Relaxed structures: Pm-3m ThRh3(100) on Fm-3m CrN(100)

2 cells of ThRh3(100) on 2 of CrN(100), with [01-1] along [01-1]; the film is strained by +3.1% and −0.4% in the plane and −1.2% along its normal. The learned potential PET-MAD placed the film on the substrate, for up to three pairs of terminations. DFT then relaxed up to 6 Å on each side of the interface, with the rest of the substrate held and the rest of the film rigid, and the same atoms of each slab alone.

The interface (44 Cr, 44 N, 18 Rh and 6 Th atoms), relaxed in r2SCAN+rVV10:
112
Lattice="0 5.7655 0 -5.9706 0 0 0 0 46.08" pbc="T T F"
N -4.478 0.397 6.599
N -1.493 0.397 6.599
Cr -2.985 1.839 6.599
Cr 0 1.839 6.599
N -4.478 3.28 6.599
N -1.493 3.28 6.599
Cr -2.985 4.721 6.599
Cr 0 4.721 6.599
Cr -4.478 0.502 8.671
Cr -1.493 0.502 8.671
N -2.985 1.943 8.671
N 0 1.943 8.671
Cr -4.478 3.385 8.671
Cr -1.493 3.385 8.671
N -2.985 4.826 8.671
N 0 4.826 8.671
N -4.478 0.606 10.744
N -1.493 0.606 10.744
Cr -2.985 2.048 10.744
Cr 0 2.048 10.744
N -4.478 3.489 10.744
N -1.493 3.489 10.744
Cr -2.985 4.93 10.744
Cr 0 4.93 10.744
Cr -4.478 0.711 12.816
Cr -1.493 0.711 12.816
N -2.985 2.152 12.816
N 0 2.152 12.816
Cr -4.478 3.593 12.816
Cr -1.493 3.593 12.816
N -2.985 5.035 12.816
N 0 5.035 12.816
N -4.478 0.815 14.888
N -1.493 0.815 14.888
Cr -2.985 2.256 14.888
Cr 0 2.256 14.888
N -4.478 3.698 14.888
N -1.493 3.698 14.888
Cr -2.985 5.139 14.888
Cr 0 5.139 14.888
Cr -4.478 0.919 16.961
Cr -1.493 0.919 16.961
N -2.985 2.361 16.961
N 0 2.361 16.961
Cr -4.478 3.802 16.961
Cr -1.493 3.802 16.961
N -2.985 5.244 16.961
N 0 5.244 16.961
N -4.478 1.024 19.033
N -1.493 1.024 19.033
Cr -2.985 2.465 19.033
Cr 0 2.465 19.033
N -4.478 3.906 19.033
N -1.493 3.906 19.033
Cr -2.985 5.348 19.033
Cr 0 5.348 19.033
Cr -4.478 1.128 21.105
Cr -1.493 1.128 21.105
N -2.985 2.57 21.105
N 0 2.57 21.105
Cr -4.478 4.011 21.105
Cr -1.493 4.011 21.105
N -2.985 5.452 21.105
N 0 5.452 21.105
N -4.477 1.224 23.179
N -1.493 1.224 23.179
Cr -2.985 2.669 23.168
Cr 0.001 2.67 23.165
N -4.478 4.107 23.179
N -1.492 4.107 23.179
Cr -2.985 5.553 23.165
Cr 0.001 5.552 23.169
Cr -4.481 1.327 25.231
Cr -1.488 1.327 25.231
Cr -4.473 4.21 25.231
Cr -1.496 4.21 25.231
N -5.97 2.762 25.261
N -2.984 2.769 25.266
N -2.984 5.645 25.261
N -5.97 5.652 25.266
N -4.476 1.425 27.318
N -1.492 1.425 27.318
Cr -5.969 2.877 27.275
Cr -2.984 2.874 27.318
N -4.478 4.307 27.318
N -1.49 4.307 27.318
Cr -5.969 5.757 27.318
Cr -2.984 5.76 27.275
Rh -4.476 1.418 29.359
Rh -1.489 1.417 29.359
Rh -4.474 4.3 29.359
Rh -1.49 4.301 29.358
Rh -2.983 2.844 31.343
Rh -5.968 5.726 31.343
Th -5.968 2.846 31.371
Th -2.982 5.729 31.371
Rh -4.475 1.396 33.374
Rh -1.489 1.396 33.374
Rh -4.474 4.279 33.374
Rh -1.49 4.279 33.374
Th -5.968 2.837 35.388
Rh -2.981 2.837 35.376
Rh -5.966 5.719 35.376
Th -2.983 5.719 35.388
Rh -4.479 1.39 37.426
Rh -1.484 1.394 37.429
Rh -4.47 4.277 37.429
Rh -1.493 4.273 37.426
Rh -2.978 2.83 39.253
Rh -5.963 5.713 39.253
Th -5.965 2.837 39.428
Th -2.979 5.72 39.428

The strained slab of Pm-3m ThRh3(100) alone (18 Rh and 6 Th atoms), relaxed in r2SCAN+rVV10:
24
Lattice="0 5.7655 0 -5.9706 0 0 0 0 23.04" pbc="T T F"
Rh -4.494 1.37 6.521
Rh -1.469 1.373 6.521
Rh -4.455 4.256 6.521
Rh -1.509 4.253 6.521
Th -5.964 2.828 8.364
Th -2.979 5.71 8.364
Rh -2.981 2.818 8.47
Rh -5.966 5.701 8.47
Rh -4.474 1.376 10.42
Rh -1.488 1.376 10.42
Rh -4.473 4.258 10.42
Rh -1.489 4.258 10.42
Th -5.967 2.818 12.431
Rh -2.98 2.818 12.42
Rh -5.965 5.701 12.42
Th -2.981 5.701 12.431
Rh -4.477 1.372 14.47
Rh -1.483 1.375 14.473
Rh -4.468 4.258 14.473
Rh -1.492 4.254 14.47
Rh -2.977 2.812 16.297
Rh -5.962 5.695 16.297
Th -5.963 2.818 16.472
Th -2.978 5.701 16.472

The interface (44 Cr, 44 N, 18 Rh and 6 Th atoms), relaxed in r2SCAN+rVV10:
112
Lattice="0 5.7655 0 -5.9706 0 0 0 0 46.08" pbc="T T F"
N -4.478 0.397 6.507
N -1.493 0.397 6.507
Cr -2.985 1.839 6.507
Cr 0 1.839 6.507
N -4.478 3.28 6.507
N -1.493 3.28 6.507
Cr -2.985 4.721 6.507
Cr 0 4.721 6.507
Cr -4.478 0.502 8.579
Cr -1.493 0.502 8.579
N -2.985 1.943 8.579
N 0 1.943 8.579
Cr -4.478 3.385 8.579
Cr -1.493 3.385 8.579
N -2.985 4.826 8.579
N 0 4.826 8.579
N -4.478 0.606 10.651
N -1.493 0.606 10.651
Cr -2.985 2.048 10.651
Cr 0 2.048 10.651
N -4.478 3.489 10.651
N -1.493 3.489 10.651
Cr -2.985 4.93 10.651
Cr 0 4.93 10.651
Cr -4.478 0.711 12.724
Cr -1.493 0.711 12.724
N -2.985 2.152 12.724
N 0 2.152 12.724
Cr -4.478 3.593 12.724
Cr -1.493 3.593 12.724
N -2.985 5.035 12.724
N 0 5.035 12.724
N -4.478 0.815 14.796
N -1.493 0.815 14.796
Cr -2.985 2.256 14.796
Cr 0 2.256 14.796
N -4.478 3.698 14.796
N -1.493 3.698 14.796
Cr -2.985 5.139 14.796
Cr 0 5.139 14.796
Cr -4.478 0.919 16.869
Cr -1.493 0.919 16.869
N -2.985 2.361 16.869
N 0 2.361 16.869
Cr -4.478 3.802 16.869
Cr -1.493 3.802 16.869
N -2.985 5.244 16.869
N 0 5.244 16.869
N -4.478 1.024 18.941
N -1.493 1.024 18.941
Cr -2.985 2.465 18.941
Cr 0 2.465 18.941
N -4.478 3.906 18.941
N -1.493 3.906 18.941
Cr -2.985 5.348 18.941
Cr 0 5.348 18.941
Cr -4.478 1.128 21.013
Cr -1.493 1.128 21.013
N -2.985 2.57 21.013
N 0 2.57 21.013
Cr -4.478 4.011 21.013
Cr -1.493 4.011 21.013
N -2.985 5.452 21.013
N 0 5.452 21.013
N -4.479 1.227 23.093
N -1.493 1.229 23.078
Cr -2.986 2.678 23.074
Cr 0 2.678 23.074
N -4.479 4.112 23.078
N -1.493 4.11 23.093
Cr -2.986 5.561 23.073
Cr -0.001 5.561 23.073
Cr -4.479 1.331 25.138
Cr -1.494 1.333 25.149
Cr -4.479 4.217 25.148
Cr -1.494 4.214 25.136
N -2.988 2.768 25.159
N 0 2.768 25.159
N -2.985 5.651 25.16
N -0.002 5.651 25.16
Cr -2.988 0.014 27.187
Cr -0.001 0.015 27.187
N -1.495 1.443 27.211
Cr -2.986 2.898 27.181
Cr -0.002 2.897 27.182
N -4.48 4.325 27.212
N -4.479 1.443 27.274
N -1.495 4.322 27.274
Rh -4.483 1.426 29.348
Rh -1.497 4.319 29.348
Th -1.498 1.433 29.735
Th -4.483 4.313 29.735
Rh -2.993 2.866 31.625
Rh -0.006 2.867 31.625
Rh -2.991 5.75 31.625
Rh -0.008 5.749 31.625
Rh -4.485 1.423 33.674
Th -1.5 1.425 33.666
Th -4.485 4.307 33.666
Rh -1.5 4.306 33.674
Rh -2.996 2.865 35.679
Rh -0.004 2.866 35.679
Rh -2.99 5.749 35.679
Rh -0.011 5.747 35.679
Rh -4.488 1.428 37.647
Rh -1.502 4.311 37.647
Th -1.498 1.432 37.728
Th -4.484 4.315 37.728
Rh -5.967 2.863 39.537
Rh -3.005 2.86 39.538
Rh -2.981 5.746 39.537
Rh -0.02 5.743 39.538

The strained slab of Pm-3m ThRh3(100) alone (18 Rh and 6 Th atoms), relaxed in r2SCAN+rVV10:
24
Lattice="0 5.7655 0 -5.9706 0 0 0 0 23.04" pbc="T T F"
Th -1.504 1.42 6.579
Th -4.49 4.303 6.579
Rh -4.49 1.415 6.745
Rh -1.504 4.298 6.745
Rh -2.998 2.859 8.552
Rh -0.011 2.858 8.552
Rh -2.996 5.741 8.551
Rh -0.013 5.741 8.552
Rh -4.49 1.417 10.619
Th -1.505 1.419 10.587
Th -4.49 4.301 10.587
Rh -1.505 4.3 10.619
Rh -3.002 2.858 12.605
Rh -0.01 2.86 12.605
Rh -2.995 5.743 12.605
Rh -0.016 5.741 12.605
Rh -4.493 1.422 14.573
Rh -1.508 4.304 14.573
Th -1.504 1.426 14.654
Th -4.489 4.309 14.654
Rh -3.01 2.854 16.465
Rh -0.001 2.857 16.463
Rh -2.987 5.74 16.463
Rh -0.025 5.736 16.465
